Relaxed structures: P63/mmc Nb2AlC(0001) on Fm-3m Au(111)

12 cells of Nb2AlC(0001) on 13 of Au(111), with [01-10] along [3-41]; the film is strained by −2.3% and −2.3% in the plane and +1.8% along its normal. The learned potential PET-MAD placed the film on the substrate, for up to three pairs of terminations. DFT then relaxed up to 6 Å on each side of the interface, with the rest of the substrate held and the rest of the film rigid, and the same atoms of each slab alone.

The interface (24 Al, 65 Au, 24 C and 48 Nb atoms), relaxed in r2SCAN+rVV10:
161
Lattice="-2.9074 10.0714 0 -7.2684 -7.5535 0 0 0 38.4" pbc="T T F"
Au -7.267 -5.878 7.244
Au -5.813 -3.36 7.244
Au -7.267 -0.842 7.244
Au -4.359 -0.842 7.244
Au -1.452 -0.842 7.244
Au -8.721 1.676 7.244
Au -5.813 1.676 7.244
Au -2.906 1.676 7.244
Au -7.267 4.194 7.244
Au -4.359 4.194 7.244
Au -1.452 4.194 7.244
Au -5.813 6.711 7.244
Au -2.906 6.711 7.244
Au -5.814 -5.04 9.672
Au -7.268 -2.522 9.672
Au -4.361 -2.522 9.672
Au -8.722 -0.004 9.672
Au -5.814 -0.004 9.672
Au -2.907 -0.004 9.672
Au -7.268 2.514 9.672
Au -4.361 2.514 9.672
Au -1.454 2.514 9.672
Au -5.814 5.032 9.672
Au -2.907 5.032 9.672
Au -4.361 7.549 9.672
Au -2.907 10.067 9.672
Au -7.268 -4.196 12.043
Au -4.361 -4.196 12.043
Au -8.722 -1.679 12.043
Au -5.815 -1.679 12.043
Au -2.907 -1.679 12.043
Au -7.268 0.839 12.043
Au -4.361 0.839 12.043
Au -1.454 0.839 12.043
Au -8.722 3.357 12.043
Au -5.815 3.357 12.043
Au -2.907 3.357 12.043
Au -4.361 5.875 12.043
Au -2.907 8.393 12.043
Au -5.779 -3.451 14.322
Au -7.175 -0.768 14.342
Au -1.528 4.225 14.312
Au -7.297 -5.904 14.434
Au -4.3 -0.849 14.442
Au -1.43 -0.822 14.447
Au -2.909 1.716 14.442
Au -5.82 6.713 14.437
Au -2.878 6.789 14.421
Au -8.669 1.683 14.454
Au -5.735 1.696 14.511
Au -7.279 4.152 14.497
Au -4.375 4.28 14.5
Au -7.272 -2.562 16.493
Au -4.727 -2.836 16.895
Au -8.078 -0.109 16.93
Au -2.378 0.512 16.924
Au -7.179 2.486 16.936
Au -4.414 2.778 16.937
Au -1.758 3.139 16.913
Au -6.022 5.059 16.931
Au -5.007 7.845 16.912
Au -2.74 9.41 16.936
Au -6.308 -5.46 16.986
Au -5.146 -0.008 16.975
Au -3.152 5.752 16.973
Nb -7.319 -2.379 19.232
Nb -5.09 -4.484 19.259
Nb -4.382 -1.529 19.271
Nb -1.491 -0.726 19.301
Nb -6.608 0.577 19.265
Nb -3.701 1.357 19.257
Nb -0.761 2.179 19.268
Nb -8.765 2.68 19.263
Nb -5.863 3.476 19.291
Nb -2.971 4.267 19.274
Nb -5.11 6.388 19.263
Nb -2.264 7.273 19.254
C -6.334 -5.736 20.53
C -5.626 -2.797 20.477
C -2.712 -1.986 20.522
C -7.815 -0.714 20.485
C -4.91 0.129 20.53
C -1.989 0.961 20.527
C -7.082 2.229 20.542
C -4.172 3.044 20.538
C -1.247 3.895 20.476
C -6.344 5.159 20.54
C -3.436 5.98 20.517
C -2.704 8.942 20.529
Nb -6.831 -4.06 21.788
Nb -3.931 -3.226 21.805
Nb -6.112 -1.136 21.791
Nb -3.2 -0.297 21.815
Nb -0.287 0.546 21.818
Nb -8.29 0.96 21.808
Nb -5.381 1.796 21.82
Nb -2.463 2.639 21.806
Nb -7.562 3.909 21.82
Nb -4.651 4.737 21.817
Nb -1.741 5.575 21.786
Nb -3.926 7.672 21.814
Al -5.137 -4.493 24.078
Al -7.318 -2.395 24.078
Al -4.41 -1.555 24.078
Al -1.503 -0.716 24.078
Al -6.591 0.543 24.078
Al -3.684 1.382 24.078
Al -0.776 2.221 24.078
Al -8.771 2.641 24.078
Al -5.864 3.48 24.078
Al -2.957 4.32 24.078
Al -5.137 6.418 24.078
Al -2.23 7.257 24.078
Nb -6.834 -4.072 26.341
Nb -3.926 -3.232 26.341
Nb -6.107 -1.134 26.341
Nb -3.2 -0.295 26.341
Nb -0.292 0.544 26.341
Nb -8.287 0.964 26.341
Nb -5.38 1.803 26.341
Nb -2.473 2.643 26.341
Nb -7.561 3.902 26.341
Nb -4.653 4.741 26.341
Nb -1.746 5.58 26.341
Nb -3.926 7.678 26.341
C -6.351 -5.751 27.622
C -5.624 -2.813 27.622
C -2.716 -1.974 27.622
C -7.804 -0.715 27.622
C -4.897 0.124 27.622
C -1.99 0.964 27.622
C -7.077 2.223 27.622
C -4.17 3.062 27.622
C -1.263 3.901 27.622
C -6.351 5.16 27.622
C -3.443 5.999 27.622
C -2.716 8.937 27.622
Nb -5.138 -4.494 28.887
Nb -7.319 -2.396 28.887
Nb -4.411 -1.557 28.887
Nb -1.504 -0.717 28.887
Nb -6.592 0.542 28.887
Nb -3.684 1.381 28.887
Nb -0.777 2.22 28.887
Nb -8.772 2.64 28.887
Nb -5.865 3.479 28.887
Nb -2.958 4.318 28.887
Nb -5.138 6.416 28.887
Nb -2.231 7.256 28.887
Al -6.828 -4.076 31.143
Al -3.92 -3.236 31.143
Al -6.101 -1.138 31.143
Al -3.193 -0.299 31.143
Al -0.286 0.54 31.143
Al -8.281 0.96 31.143
Al -5.374 1.799 31.143
Al -2.467 2.639 31.143
Al -7.555 3.898 31.143
Al -4.647 4.737 31.143
Al -1.74 5.576 31.143
Al -3.92 7.674 31.143

The strained slab of P63/mmc Nb2AlC(0001) alone (24 Al, 24 C and 48 Nb atoms), relaxed in r2SCAN+rVV10:
96
Lattice="-2.9074 10.0714 0 -7.2684 -7.5535 0 0 0 25.6" pbc="T T F"
Nb -5.117 -4.481 6.862
Nb -7.298 -2.382 6.862
Nb -4.39 -1.543 6.862
Nb -1.483 -0.704 6.862
Nb -6.571 0.555 6.862
Nb -3.663 1.394 6.862
Nb -0.756 2.234 6.862
Nb -8.751 2.653 6.862
Nb -5.844 3.493 6.862
Nb -2.936 4.332 6.862
Nb -5.117 6.43 6.862
Nb -2.21 7.269 6.862
C -6.339 -5.737 8.085
C -5.612 -2.799 8.085
C -2.705 -1.96 8.085
C -7.793 -0.701 8.085
C -4.886 0.138 8.085
C -1.978 0.978 8.085
C -7.066 2.237 8.085
C -4.159 3.076 8.085
C -1.252 3.915 8.085
C -6.339 5.174 8.085
C -3.432 6.013 8.085
C -2.705 8.951 8.085
Nb -6.832 -4.056 9.373
Nb -3.924 -3.217 9.373
Nb -6.105 -1.119 9.373
Nb -3.197 -0.279 9.373
Nb -0.29 0.56 9.373
Nb -8.285 0.979 9.373
Nb -5.378 1.819 9.373
Nb -2.47 2.658 9.373
Nb -7.558 3.917 9.373
Nb -4.651 4.756 9.373
Nb -1.744 5.596 9.373
Nb -3.924 7.694 9.373
Al -5.131 -4.477 11.652
Al -7.311 -2.378 11.652
Al -4.404 -1.539 11.652
Al -1.497 -0.7 11.652
Al -6.585 0.559 11.652
Al -3.677 1.398 11.652
Al -0.77 2.238 11.652
Al -8.765 2.657 11.652
Al -5.858 3.497 11.652
Al -2.95 4.336 11.652
Al -5.131 6.434 11.652
Al -2.224 7.273 11.652
Nb -6.827 -4.055 13.916
Nb -3.92 -3.216 13.916
Nb -6.101 -1.118 13.916
Nb -3.193 -0.279 13.916
Nb -0.286 0.561 13.916
Nb -8.281 0.98 13.916
Nb -5.374 1.82 13.916
Nb -2.466 2.659 13.916
Nb -7.554 3.918 13.916
Nb -4.647 4.757 13.916
Nb -1.739 5.596 13.916
Nb -3.92 7.695 13.916
C -6.344 -5.734 15.196
C -5.617 -2.797 15.196
C -2.71 -1.958 15.196
C -7.798 -0.699 15.196
C -4.891 0.141 15.196
C -1.983 0.98 15.196
C -7.071 2.239 15.196
C -4.164 3.078 15.196
C -1.256 3.917 15.196
C -6.344 5.176 15.196
C -3.437 6.015 15.196
C -2.71 8.953 15.196
Nb -5.132 -4.478 16.462
Nb -7.312 -2.38 16.462
Nb -4.405 -1.54 16.462
Nb -1.498 -0.701 16.462
Nb -6.585 0.558 16.462
Nb -3.678 1.397 16.462
Nb -0.771 2.236 16.462
Nb -8.766 2.656 16.462
Nb -5.859 3.495 16.462
Nb -2.951 4.334 16.462
Nb -5.132 6.433 16.462
Nb -2.224 7.272 16.462
Al -6.821 -4.059 18.717
Al -3.914 -3.22 18.717
Al -6.094 -1.122 18.717
Al -3.187 -0.283 18.717
Al -0.28 0.557 18.717
Al -8.275 0.976 18.717
Al -5.368 1.816 18.717
Al -2.46 2.655 18.717
Al -7.548 3.914 18.717
Al -4.641 4.753 18.717
Al -1.734 5.592 18.717
Al -3.914 7.691 18.717

The interface (24 Al, 65 Au, 24 C and 48 Nb atoms), relaxed in r2SCAN+rVV10:
161
Lattice="-2.9074 10.0714 0 -7.2684 -7.5535 0 0 0 38.4" pbc="T T F"
Au -7.267 -5.878 7.396
Au -5.813 -3.36 7.396
Au -7.267 -0.842 7.396
Au -4.359 -0.842 7.396
Au -1.452 -0.842 7.396
Au -8.721 1.676 7.396
Au -5.813 1.676 7.396
Au -2.906 1.676 7.396
Au -7.267 4.194 7.396
Au -4.359 4.194 7.396
Au -1.452 4.194 7.396
Au -5.813 6.711 7.396
Au -2.906 6.711 7.396
Au -5.814 -5.04 9.824
Au -7.268 -2.522 9.824
Au -4.361 -2.522 9.824
Au -8.722 -0.004 9.824
Au -5.814 -0.004 9.824
Au -2.907 -0.004 9.824
Au -7.268 2.514 9.824
Au -4.361 2.514 9.824
Au -1.454 2.514 9.824
Au -5.814 5.032 9.824
Au -2.907 5.032 9.824
Au -4.361 7.549 9.824
Au -2.907 10.067 9.824
Au -7.268 -4.196 12.195
Au -4.361 -4.196 12.195
Au -8.722 -1.679 12.195
Au -5.815 -1.679 12.195
Au -2.907 -1.679 12.195
Au -7.268 0.839 12.195
Au -4.361 0.839 12.195
Au -1.454 0.839 12.195
Au -8.722 3.357 12.195
Au -5.815 3.357 12.195
Au -2.907 3.357 12.195
Au -4.361 5.875 12.195
Au -2.907 8.393 12.195
Au -7.276 -5.881 14.546
Au -5.801 -3.38 14.512
Au -7.221 -0.838 14.537
Au -1.432 -0.798 14.522
Au -8.645 1.63 14.514
Au -5.806 6.654 14.541
Au -2.953 6.658 14.515
Au -4.299 -0.854 14.584
Au -5.748 1.623 14.634
Au -2.867 1.703 14.635
Au -7.267 4.128 14.591
Au -4.385 4.158 14.639
Au -1.456 4.212 14.596
Au -6.048 -5.032 16.923
Au -4.237 -2.794 16.924
Au -7.067 -2.301 16.922
Au -8.931 -0.31 16.894
Au -9.775 2.438 16.899
Au -4.472 7.844 16.894
Au -4.313 2.49 17.1
Au -5.128 -0.238 17.216
Au -2.299 0.429 17.18
Au -7.116 1.781 17.188
Au -1.514 3.153 17.224
Au -6.296 4.571 17.213
Au -3.54 5.239 17.187
Al -3.333 -1.025 19.095
Al -7.836 3.4 19.101
Al -1.762 5.086 19.098
Al -7.004 -4.607 19.21
Al -4.109 -3.86 19.205
Al -6.191 -1.715 19.205
Al -0.518 -0.081 19.221
Al -8.443 0.489 19.216
Al -5.527 1.305 19.225
Al -2.682 2.03 19.223
Al -4.743 4.126 19.222
Al -3.983 7.059 19.213
Nb -6.497 -6.327 21.416
Nb -5.76 -3.39 21.424
Nb -2.849 -2.561 21.409
Nb -7.936 -1.281 21.41
Nb -5.026 -0.448 21.425
Nb -2.143 0.377 21.437
Nb -7.216 1.664 21.437
Nb -4.307 2.486 21.44
Nb -1.409 3.331 21.431
Nb -6.486 4.575 21.431
Nb -3.563 5.415 21.43
Nb -2.855 8.36 21.431
C -5.283 -5.07 22.694
C -7.461 -2.965 22.693
C -4.548 -2.132 22.692
C -1.648 -1.298 22.701
C -6.73 -0.026 22.692
C -3.83 0.806 22.715
C -0.926 1.646 22.693
C -8.919 2.071 22.702
C -6.006 2.908 22.715
C -3.097 3.745 22.715
C -5.274 5.838 22.692
C -2.365 6.683 22.7
Nb -6.981 -4.647 23.974
Nb -4.07 -3.808 23.974
Nb -6.252 -1.708 23.973
Nb -3.346 -0.877 23.982
Nb -0.441 -0.031 23.977
Nb -8.431 0.388 23.977
Nb -5.529 1.226 23.985
Nb -2.616 2.066 23.985
Nb -7.711 3.329 23.981
Nb -4.798 4.168 23.985
Nb -1.886 5.008 23.983
Nb -4.073 7.099 23.976
Al -6.488 -6.327 26.246
Al -5.761 -3.39 26.246
Al -2.854 -2.55 26.246
Al -7.942 -1.292 26.246
Al -5.035 -0.452 26.246
Al -2.127 0.387 26.246
Al -7.215 1.646 26.246
Al -4.308 2.485 26.246
Al -1.4 3.324 26.246
Al -6.488 4.583 26.246
Al -3.581 5.423 26.246
Al -2.854 8.36 26.246
Nb -6.973 -4.65 28.509
Nb -4.065 -3.81 28.509
Nb -6.246 -1.712 28.509
Nb -3.339 -0.873 28.509
Nb -0.431 -0.034 28.509
Nb -8.427 0.386 28.509
Nb -5.519 1.225 28.509
Nb -2.612 2.064 28.509
Nb -7.7 3.323 28.509
Nb -4.792 4.163 28.509
Nb -1.885 5.002 28.509
Nb -4.066 7.1 28.509
C -5.278 -5.071 29.831
C -7.459 -2.973 29.831
C -4.551 -2.134 29.831
C -1.644 -1.294 29.831
C -6.732 -0.035 29.831
C -3.825 0.804 29.831
C -0.917 1.643 29.831
C -8.912 2.063 29.831
C -6.005 2.902 29.831
C -3.098 3.741 29.831
C -5.278 5.84 29.831
C -2.371 6.679 29.831
Nb -6.49 -6.328 31.016
Nb -5.763 -3.39 31.016
Nb -2.856 -2.551 31.016
Nb -7.944 -1.292 31.016
Nb -5.036 -0.453 31.016
Nb -2.129 0.386 31.016
Nb -7.217 1.645 31.016
Nb -4.309 2.485 31.016
Nb -1.402 3.324 31.016
Nb -6.49 4.583 31.016
Nb -3.583 5.422 31.016
Nb -2.856 8.36 31.016

The strained slab of P63/mmc Nb2AlC(0001) alone (24 Al, 24 C and 48 Nb atoms), relaxed in r2SCAN+rVV10:
96
Lattice="-2.9074 10.0714 0 -7.2684 -7.5535 0 0 0 25.6" pbc="T T F"
Al -6.972 -4.653 6.888
Al -4.064 -3.814 6.888
Al -6.245 -1.715 6.888
Al -3.338 -0.876 6.889
Al -0.431 -0.037 6.888
Al -8.425 0.383 6.888
Al -5.518 1.222 6.888
Al -2.611 2.061 6.888
Al -7.699 3.32 6.888
Al -4.791 4.159 6.889
Al -1.884 4.999 6.888
Al -4.064 7.096 6.888
Nb -6.483 -6.333 9.129
Nb -5.756 -3.396 9.129
Nb -2.849 -2.557 9.129
Nb -7.936 -1.298 9.129
Nb -5.029 -0.458 9.129
Nb -2.122 0.381 9.129
Nb -7.21 1.64 9.129
Nb -4.302 2.479 9.129
Nb -1.395 3.318 9.129
Nb -6.483 4.577 9.129
Nb -3.575 5.417 9.129
Nb -2.849 8.354 9.129
C -5.275 -5.074 10.412
C -7.455 -2.976 10.412
C -4.548 -2.136 10.412
C -1.641 -1.297 10.412
C -6.729 -0.038 10.412
C -3.821 0.801 10.412
C -0.914 1.641 10.412
C -8.909 2.06 10.412
C -6.002 2.899 10.412
C -3.094 3.739 10.412
C -5.275 5.837 10.412
C -2.368 6.676 10.412
Nb -6.978 -4.653 11.69
Nb -4.07 -3.813 11.69
Nb -6.251 -1.715 11.69
Nb -3.344 -0.876 11.69
Nb -0.436 -0.037 11.69
Nb -8.431 0.383 11.69
Nb -5.524 1.222 11.69
Nb -2.617 2.062 11.69
Nb -7.705 3.321 11.69
Nb -4.797 4.16 11.69
Nb -1.89 4.999 11.69
Nb -4.07 7.097 11.69
Al -6.488 -6.334 13.949
Al -5.761 -3.396 13.949
Al -2.853 -2.557 13.949
Al -7.941 -1.298 13.949
Al -5.034 -0.459 13.949
Al -2.127 0.38 13.949
Al -7.215 1.639 13.949
Al -4.307 2.478 13.949
Al -1.4 3.318 13.949
Al -6.488 4.577 13.949
Al -3.58 5.416 13.949
Al -2.853 8.353 13.949
Nb -6.972 -4.656 16.212
Nb -4.065 -3.817 16.212
Nb -6.245 -1.719 16.212
Nb -3.338 -0.88 16.212
Nb -0.431 -0.04 16.212
Nb -8.426 0.379 16.212
Nb -5.519 1.219 16.212
Nb -2.611 2.058 16.212
Nb -7.699 3.317 16.212
Nb -4.792 4.156 16.212
Nb -1.884 4.995 16.212
Nb -4.065 7.094 16.212
C -5.278 -5.078 17.533
C -7.458 -2.979 17.533
C -4.551 -2.14 17.533
C -1.643 -1.301 17.533
C -6.731 -0.042 17.533
C -3.824 0.797 17.533
C -0.917 1.637 17.533
C -8.912 2.056 17.533
C -6.005 2.896 17.533
C -3.097 3.735 17.533
C -5.278 5.833 17.533
C -2.37 6.672 17.533
Nb -6.489 -6.334 18.719
Nb -5.763 -3.397 18.719
Nb -2.855 -2.558 18.719
Nb -7.943 -1.299 18.719
Nb -5.036 -0.459 18.719
Nb -2.128 0.38 18.719
Nb -7.216 1.639 18.719
Nb -4.309 2.478 18.719
Nb -1.402 3.317 18.719
Nb -6.489 4.576 18.719
Nb -3.582 5.416 18.719
Nb -2.855 8.353 18.719
